Relaxed structures from a DFT study of the aqueous cleavage of the Ge-O bond of Ge(OH)3-OSiH3 (a cluster model of SiGe's oxide) by acetic acid; 3 further explicit waters

They can include metastable forms and fragments. Learned potentials proposed many of the starting structures.

The reactants' complex (2 C, 1 Ge, 16 H, 9 O and 1 Si atoms, singlet), relaxed in B3LYP-D4 in a continuum of water:
29
pbc="F F F"
O 1.744 -0.409 -0.144
Ge 0.41 -0.999 -1.138
O -0.448 0.303 -1.987
O -0.778 -1.988 -0.277
O 1.127 -2.102 -2.317
Si 0.975 -3.692 -2.74
O -1.233 1.37 1.739
C -1.07 0.277 2.468
C -0.288 0.5 3.727
O -1.511 -0.817 2.121
O 1.283 2.168 0.676
O 0.884 2.62 -2.014
O -2.554 1.118 -0.464
H 1.606 0.515 0.187
H 0.089 1.144 -2.07
H -1.123 -1.548 0.534
H 1.313 -4.573 -1.595
H 1.92 -3.936 -3.854
H -0.41 -3.986 -3.185
H -1.78 1.201 0.889
H 0.746 0.767 3.451
H -0.282 -0.406 4.344
H -0.708 1.348 4.288
H 0.429 2.099 1.149
H 1.891 2.618 1.281
H 1.733 2.597 -2.481
H 1.116 2.601 -1.056
H -3.219 0.413 -0.437
H -1.86 0.798 -1.095

The products' complex (2 C, 1 Ge, 16 H, 9 O and 1 Si atoms, singlet), relaxed in B3LYP-D4 in a continuum of water:
29
pbc="F F F"
O -2.376 -2.861 -1.169
Ge -1.263 -1.806 -0.296
O 0.039 -2.887 0.163
O -2.085 -0.956 1.003
O -0.656 1.125 1.867
Si -0.383 2.517 1.013
O -2.47 0.161 -2.128
C -1.252 0.234 -2.17
C -0.472 1.176 -3.035
O -0.48 -0.562 -1.417
O 1.263 0.054 3.313
O 2.116 -1.591 1.314
O 2.249 0.007 -0.849
H -3.156 -2.382 -1.494
H 0.795 -2.44 0.631
H -1.564 -0.17 1.332
H -1.41 2.567 -0.051
H -0.509 3.711 1.886
H 0.973 2.511 0.408
H 0.065 0.748 2.457
H 0.191 0.597 -3.696
H 0.169 1.808 -2.402
H -1.15 1.8 -3.629
H 0.911 -0.475 4.045
H 1.624 -0.601 2.664
H 2.92 -2.119 1.429
H 2.291 -0.98 0.548
H 1.32 -0.131 -1.125
H 2.298 0.946 -0.611

An intermediate (2 C, 1 Ge, 16 H, 9 O and 1 Si atoms, singlet), relaxed in B3LYP-D4 in a continuum of water:
29
pbc="F F F"
O -1.095 1.289 -1.676
Ge 0.005 0.68 -0.289
O 0.454 -0.756 -1.261
O -1.359 0.655 0.9
O 1.022 2.154 -0.324
Si 2.318 2.643 0.575
O 2.109 -1.812 0.506
C 1.945 -0.957 1.396
C 2.674 -1.038 2.712
O 1.156 0.063 1.271
O -1.375 -2.24 -2.584
O -3.757 -0.437 0.216
O -2.978 -0.262 -2.237
H -1.396 2.198 -1.523
H 1.1 -1.304 -0.738
H -1.033 0.374 1.771
H 1.963 2.851 1.999
H 3.453 1.693 0.483
H 2.742 3.943 -0.003
H -0.635 -1.751 -2.133
H 3.304 -1.935 2.762
H 3.296 -0.137 2.833
H 1.943 -1.044 3.536
H -1.083 -2.373 -3.499
H -3.818 -1.341 0.562
H -2.898 -0.079 0.559
H -3.392 -0.414 -1.315
H -2.22 0.447 -2.045
H -2.445 -1.109 -2.454

An intermediate (2 C, 1 Ge, 16 H, 9 O and 1 Si atoms, singlet), relaxed in B3LYP-D4 in a continuum of water:
29
pbc="F F F"
O 0.279 -1.664 0.228
Ge -0.624 -0.199 -0.197
O -2.187 -0.408 -1.009
O 0.19 1.398 -0.048
O 0.121 -0.279 -2.15
Si -0.742 -0.269 -3.595
O -3.521 0.111 1.247
C -2.538 0.173 2.001
C -2.677 0.397 3.483
O -1.305 0.047 1.592
O 2.938 -0.979 0.453
O 2.656 -0.469 -2.183
O 2.315 1.324 1.732
H 1.251 -1.498 0.3
H -2.894 -0.248 -0.334
H 0.609 1.652 -0.886
H -1.543 -1.503 -3.724
H 0.282 -0.214 -4.665
H -1.602 0.931 -3.651
H 1.508 1.429 1.174
H -3.732 0.496 3.767
H -2.219 -0.446 4.022
H -2.124 1.306 3.766
H 2.835 -0.165 1.013
H 3.626 -1.521 0.867
H 2.884 -0.635 -1.231
H 1.152 -0.344 -2.195
H 3.079 0.374 -2.411
H 1.982 1.203 2.635

An intermediate (2 C, 1 Ge, 16 H, 9 O and 1 Si atoms, singlet), relaxed in B3LYP-D4 in a continuum of water:
29
pbc="F F F"
O 0.792 1.178 -0.155
Ge -0.756 0.448 0.389
O -1.818 1.29 1.549
O -1.694 1.468 -1.033
O -1.329 -1.038 -0.402
Si -0.892 -2.622 -0.226
O 2.201 0.014 1.759
C 1.286 -0.668 2.244
C 1.518 -1.639 3.369
O 0.051 -0.615 1.826
O 1.409 0.298 -2.712
O -1.214 0.471 -3.388
O -0.197 3.674 -1.108
H 1.501 0.878 0.474
H -1.598 1.029 2.458
H -1.567 1.056 -1.955
H -1.458 -3.207 1.013
H -1.452 -3.336 -1.398
H 0.582 -2.779 -0.216
H -1.314 2.391 -1.096
H 2.57 -1.64 3.677
H 0.875 -1.368 4.221
H 1.219 -2.647 3.041
H 1.765 -0.601 -2.635
H 1.265 0.595 -1.782
H -0.244 0.309 -3.251
H -1.609 -0.406 -3.509
H -0.368 4.372 -0.458
H 0.475 3.096 -0.695

A reactant or product on its own (1 Ge, 6 H, 4 O and 1 Si atoms, singlet), relaxed in B3LYP-D4 in a continuum of water:
12
pbc="F F F"
O 1.865 -1.162 -1.121
Ge 0.266 -0.451 -0.84
O -0.191 0.815 -1.991
O -1.086 -1.58 -1.021
O 0.42 0.152 0.808
Si -0.483 0.978 1.921
H 1.944 -1.561 -2.004
H 0.478 1.516 -2.065
H -0.996 -2.368 -0.46
H -0.63 2.396 1.51
H 0.24 0.899 3.21
H -1.827 0.366 2.054
